Relaxed structures: SrPt4Ge12

The amount of Si in SrPt4Ge12 was varied, by putting it in place of one Ge atom in cells of 34 and 17 atoms. In each cell the atoms and the lattice relaxed.

SrPt4Ge12 (Im-3), relaxed in HISS:
{"group": "Im-3", "cell": {"a": 8.639}, "sites": [["Ge", "24g", 0, 0.3557, 0.1519], ["Pt", "8c", 0.25, 0.25, 0.25], ["Sr", "2a", 0, 0, 0]]}

Si substituting for Ge in SrPt4Ge12 (Im-3), 4.17% Si, relaxed in r2SCAN:
34
Lattice="8.6963 0.0537 0 0 0 -8.629 0.0536 8.6878 0" pbc="T T T"
Ge 3.065 4.346 -7.377
Ge 5.679 4.394 -7.379
Ge 8.71 3.143 -7.315
Ge 0.035 5.596 -7.319
Pt 2.192 2.174 -6.473
Pt 6.523 2.192 -6.528
Pt 2.208 6.522 -6.474
Pt 6.553 6.56 -6.476
Ge 1.303 0.01 -5.566
Ge 4.371 1.274 -5.625
Ge 4.376 7.453 -5.629
Ge 7.439 8.726 -5.574
Ge 1.249 3.047 -4.314
Ge 7.431 3.043 -4.314
Sr 4.364 4.362 -4.314
Ge 1.28 5.662 -4.314
Ge 7.463 5.66 -4.314
Ge 1.303 0.01 -3.063
Ge 7.439 8.726 -3.055
Ge 4.371 1.274 -3.004
Ge 4.376 7.453 -3
Pt 2.192 2.174 -2.156
Pt 2.208 6.522 -2.155
Pt 6.553 6.56 -2.153
Pt 6.523 2.192 -2.101
Ge 8.71 3.143 -1.314
Ge 3.065 4.346 -1.252
Ge 5.679 4.394 -1.25
Ge 0.035 5.596 -1.31
Sr 0.025 0.017 0
Ge 3.195 1.328 0
Si 5.656 1.401 0
Ge 3.141 7.391 0
Ge 5.661 7.547 0

Si substituting for Ge in SrPt4Ge12 (Im-3), 4.17% Si, relaxed in PBEsol:
34
Lattice="8.6591 0.0377 0 0 0 -8.5908 0.0376 8.6501 0" pbc="T T T"
Ge 8.671 3.108 -7.279
Ge 3.04 4.324 -7.338
Ge 5.649 4.361 -7.34
Ge 8.681 5.617 -7.284
Pt 6.493 2.17 -6.497
Pt 2.179 2.161 -6.445
Pt 2.186 6.49 -6.445
Pt 6.513 6.518 -6.449
Ge 4.347 1.267 -5.605
Ge 4.347 7.407 -5.607
Ge 7.388 8.675 -5.555
Ge 1.302 0.006 -5.548
Ge 1.247 3.023 -4.295
Ge 7.388 3.014 -4.295
Sr 4.337 4.334 -4.295
Ge 1.267 5.634 -4.295
Ge 7.411 5.629 -4.295
Ge 1.302 0.006 -3.043
Ge 4.347 1.267 -2.986
Ge 4.347 7.407 -2.984
Ge 7.388 8.675 -3.036
Pt 2.179 2.161 -2.146
Pt 6.493 2.17 -2.094
Pt 2.186 6.49 -2.146
Pt 6.513 6.518 -2.142
Ge 8.671 3.108 -1.312
Ge 3.04 4.324 -1.253
Ge 5.649 4.361 -1.251
Ge 8.681 5.617 -1.307
Sr 0.023 0.018 0
Ge 3.172 1.325 0
Si 5.634 1.389 0
Ge 3.112 7.354 0
Ge 5.635 7.498 0

Si substituting for Ge in SrPt4Ge12 (Im-3), 4.17% Si, relaxed in HSE06:
34
Lattice="8.6939 0.1681 0 0 0 -8.6102 0.1679 8.6773 0" pbc="T T T"
Ge 3.111 4.355 -7.359
Ge 5.743 4.482 -7.363
Ge 8.725 3.256 -7.281
Ge 0.131 5.586 -7.287
Pt 2.22 2.195 -6.457
Pt 6.552 2.278 -6.509
Pt 2.293 6.541 -6.462
Pt 6.635 6.639 -6.464
Ge 1.311 0.043 -5.554
Ge 4.413 1.328 -5.626
Ge 4.447 7.504 -5.636
Ge 7.542 8.792 -5.562
Ge 1.274 3.082 -4.305
Ge 7.458 3.093 -4.305
Sr 4.424 4.415 -4.305
Ge 1.361 5.713 -4.305
Ge 7.55 5.729 -4.305
Ge 1.311 0.043 -3.057
Ge 4.413 1.328 -2.984
Ge 4.447 7.504 -2.974
Ge 7.542 8.792 -3.048
Pt 2.22 2.195 -2.153
Pt 6.552 2.278 -2.102
Pt 2.293 6.541 -2.148
Pt 6.635 6.639 -2.146
Ge 8.725 3.256 -1.329
Ge 3.111 4.355 -1.251
Ge 0.131 5.586 -1.323
Ge 5.743 4.482 -1.248
Sr 0.015 0.02 0
Ge 3.236 1.354 0
Si 5.682 1.519 0
Ge 3.23 7.378 0
Ge 5.743 7.649 0

Si substituting for Ge in SrPt4Ge12 (Im-3), 8.33% Si, relaxed in r2SCAN:
17
Lattice="-4.3015 4.2881 4.286 4.3015 -4.2881 4.286 4.4117 4.3986 -4.286" pbc="T T T"
Pt 6.545 2.228 -2.091
Ge 3.1 4.356 -1.254
Sr 0.01 0.008 0
Ge 3.202 1.305 0
Si 5.665 1.438 0
Ge 0.016 3.082 1.318
Ge 3.1 4.356 1.254
Ge 0.089 5.588 1.308
Pt 2.203 2.191 2.147
Pt 6.545 2.228 2.091
Ge 4.318 -1.206 2.968
Ge 1.294 0.034 3.039
Ge 4.391 1.3 2.978
Ge -1.245 2.979 4.286
Ge 1.275 3.187 4.286
Ge 1.294 0.034 5.533
Pt 2.203 2.191 6.425

Si substituting for Ge in SrPt4Ge12 (Im-3), 8.33% Si, relaxed in PBEsol:
17
Lattice="-4.2772 4.2639 4.268 4.2772 -4.2639 4.268 4.3965 4.3834 -4.268" pbc="T T T"
Pt 6.519 2.226 -2.084
Ge 3.085 4.335 -1.255
Sr 0.009 0.009 0
Ge 3.182 1.305 0
Si 5.644 1.45 0
Ge 0.018 3.063 1.315
Ge 3.085 4.335 1.255
Ge 0.096 5.569 1.308
Pt 2.193 2.182 2.139
Pt 6.519 2.226 2.084
Ge 4.295 -1.201 2.952
Ge 1.292 0.038 3.02
Ge 4.374 1.305 2.96
Ge -1.237 2.952 4.268
Ge 1.284 3.175 4.268
Ge 1.292 0.038 5.516
Pt 2.193 2.182 6.397

Si substituting for Ge in SrPt4Ge12 (Im-3), 8.33% Si, relaxed in HISS:
17
Lattice="-4.2668 4.2473 4.2406 4.2668 -4.2473 4.2406 4.4323 4.4131 -4.2406" pbc="T T T"
Pt 6.549 2.264 -2.078
Ge 3.115 4.346 -1.238
Sr 0.007 0.012 0
Ge 3.231 1.31 0
Si 5.661 1.499 0
Ge 3.115 4.346 1.238
Ge 0.139 5.559 1.307
Ge 0.023 3.077 1.353
Pt 2.214 2.192 2.127
Pt 6.549 2.264 2.078
Ge 4.29 -1.17 2.888
Ge 4.406 1.312 2.933
Ge 1.294 0.046 3.01
Ge -1.221 2.952 4.241
Ge 1.279 3.223 4.241
Ge 1.294 0.046 5.472
Pt 2.214 2.192 6.354

Si substituting for Ge in SrPt4Ge12 (Im-3), 8.33% Si, relaxed in HSE06:
17
Lattice="-4.2709 4.2569 4.2727 4.2709 -4.2569 4.2727 4.4418 4.4282 -4.2727" pbc="T T T"
Pt 6.561 2.274 -2.089
Ge 3.119 4.361 -1.251
Sr 0.006 0.011 0
Ge 3.224 1.319 0
Si 5.675 1.508 0
Ge 0.025 3.081 1.337
Ge 3.119 4.361 1.251
Ge 0.143 5.585 1.317
Pt 2.217 2.203 2.142
Pt 6.561 2.274 2.089
Ge 4.296 -1.176 2.936
Ge 1.302 0.052 3.03
Ge 4.413 1.328 2.956
Ge -1.226 2.943 4.273
Ge 1.292 3.218 4.273
Ge 1.302 0.052 5.516
Pt 2.217 2.203 6.403
